Relaxed surfaces of CuCd2BS4 (I-4)

Miller indices refer to the conventional cell with roughly a = 5.5 Å, c = 10.1 Å. A slab's termination, or an adsorbate's site, needn't be the most stable one. Unless it was free, the lattice is the bulk crystal's, which may come from another functional.

A (102) slab (6 B, 12 Cd, 6 Cu and 24 S atoms), relaxed in r2SCAN with the first 16 atoms held:
48
Lattice="5.4577 0 0 0 14.9426 0 0 0 24.2265" pbc="T T F"
S 1.527 5.284 10.917
Cd 0 3.233 11.249
Cu 0 6.969 11.249
S 1.004 9.036 11.223
B 0 10.705 11.249
Cd 0 14.44 11.249
S 1.724 1.327 11.446
S 1.202 12.229 11.409
S 4.256 10.762 12.781
B 2.729 1.24 13.112
Cd 2.729 4.976 13.112
Cd 2.729 8.711 13.112
Cu 2.729 12.447 13.112
S 3.733 14.514 13.087
S 3.93 2.765 13.273
S 4.453 6.805 13.309
S 1.397 9.238 7.048
S 1.109 13.113 7.361
S 1.296 1.18 7.517
S 1.836 5.313 7.656
Cd 0.317 3.388 7.939
Cd 0.241 7.295 7.94
Cu 0.511 11.06 7.908
B 0.351 14.638 8.011
S 4.268 14.751 9.04
Cd 2.621 9.067 9.214
Cu 2.705 1.533 9.329
Cd 2.72 12.625 9.29
S 3.743 3.563 9.359
B 2.729 5.249 9.358
S 3.861 6.809 9.569
S 4.461 10.795 9.586
S 1.489 1.356 14.639
S 0.999 5.019 14.987
B 0.015 6.72 15.019
Cd 0.041 14.244 14.963
S 1.232 8.246 15.095
Cd 5.376 10.339 15.053
S 1.655 12.249 15.126
Cu 5.211 3.036 15.174
Cu 3.081 8.611 16.27
B 3.043 12.19 16.327
Cd 3.087 1.033 16.519
Cd 3.07 4.806 16.476
S 4.448 6.872 16.607
S 3.719 10.621 16.947
S 3.94 13.662 16.978
S 4.389 2.893 17.297

A (100) slab (4 B, 8 Cd, 4 Cu and 16 S atoms), relaxed in r2SCAN:
32
Lattice="5.4577 0 0 0 10.2047 0 0 0 24.9698" pbc="T T F"
S 4.86 0.767 7.289
Cd 2.64 1.614 7.405
S 1.051 3.446 7.396
B 0.039 2.206 8.472
Cu 2.325 4.677 8.805
Cd 0.368 8.814 8.968
S 4.193 3.401 9.435
S 1.127 1.119 9.677
S 1.705 6.671 9.677
S 3.658 9.036 10.199
Cd 0.116 5.009 10.853
B 2.748 7.646 11.088
Cd 2.856 2.19 11.234
Cu 5.45 10.053 11.362
S 3.721 6.301 12.066
S 1.512 8.629 12.294
S 1.217 3.526 12.676
S 4.466 1.199 12.904
Cu 2.736 4.951 13.608
Cd 5.331 7.293 13.735
B 5.439 2.544 13.882
Cd 2.613 10.111 14.117
S 4.529 3.934 14.771
S 1.024 1.568 15.293
S 1.601 6.221 15.292
S 3.994 8.503 15.535
Cd 2.361 3.711 16.001
Cu 0.404 9.78 16.165
B 2.689 7.308 16.498
Cd 0.089 6.716 17.565
S 1.678 8.548 17.574
S 3.326 5.869 17.68

A (110) slab (3 B, 6 Cd, 3 Cu and 12 S atoms), relaxed in r2SCAN with the first 8 atoms held:
24
Lattice="6.3974 0 0 -1.7415 6.1558 0 0 0 24.5371" pbc="T T F"
S 0.994 3.623 11.049
Cd 3.199 0 11.189
B -0.871 3.078 11.189
S 5.509 1.135 11.328
S 4.687 3.888 12.749
Cu 0 0 13.118
Cd 2.328 3.078 13.118
S 2.191 0.587 13.488
S 5.193 0.551 7.115
S 1.68 4.234 7.216
B 1.857 5.986 7.722
Cd -0.413 2.935 7.797
S 2.42 0.784 8.762
Cu 2.263 3.066 9.207
Cd -1.682 6.122 9.324
S 4.484 3.655 9.637
S 5.086 0.546 14.896
B 3.219 0.016 15.092
S 1.377 4.212 15.156
Cd 5.426 3.063 15.275
Cu 2.764 3.085 16.458
S 2.487 0.831 16.626
Cd -1.479 5.915 16.765
S 4.573 3.66 17.551

A (103) slab (4 B, 8 Cd, 4 Cu and 16 S atoms), relaxed in r2SCAN with the first 13 atoms held:
32
Lattice="5.4577 0 0 -2.7288 9.6464 0 0 0 25.5527" pbc="T T F"
S 1.202 0.499 10.876
Cd 0 2.699 11.146
S 1.724 4.455 11.692
Cd 0 6.364 11.867
S 1.527 8.44 11.938
Cu 2.729 0.383 12.589
S 3.733 2.416 12.964
B 2.729 4.048 13.311
S -1.527 5.513 13.763
Cd 2.729 7.714 14.033
S -1.004 9.47 14.579
Cd 0 1.732 14.754
S 1.527 3.808 14.825
S 0.975 1.999 7.28
S 1.304 5.053 7.784
B 0.382 3.491 8.052
Cd 0.302 7.11 8.643
Cd 2.821 1.313 8.802
S 1.797 9.073 8.754
S 4.268 3.488 9.086
Cu 2.679 5.098 9.621
S -1.734 7.054 10.094
B 2.723 8.723 10.402
Cu -0.219 5.391 15.651
S 1.021 7.42 15.882
B 0.011 9.073 16.217
S 3.866 0.994 16.62
Cd 3.059 3.389 16.682
Cd 3.084 6.906 17.299
Cu 0.125 0.285 17.593
S -0.966 4.942 17.784
S -0.852 8.831 17.928
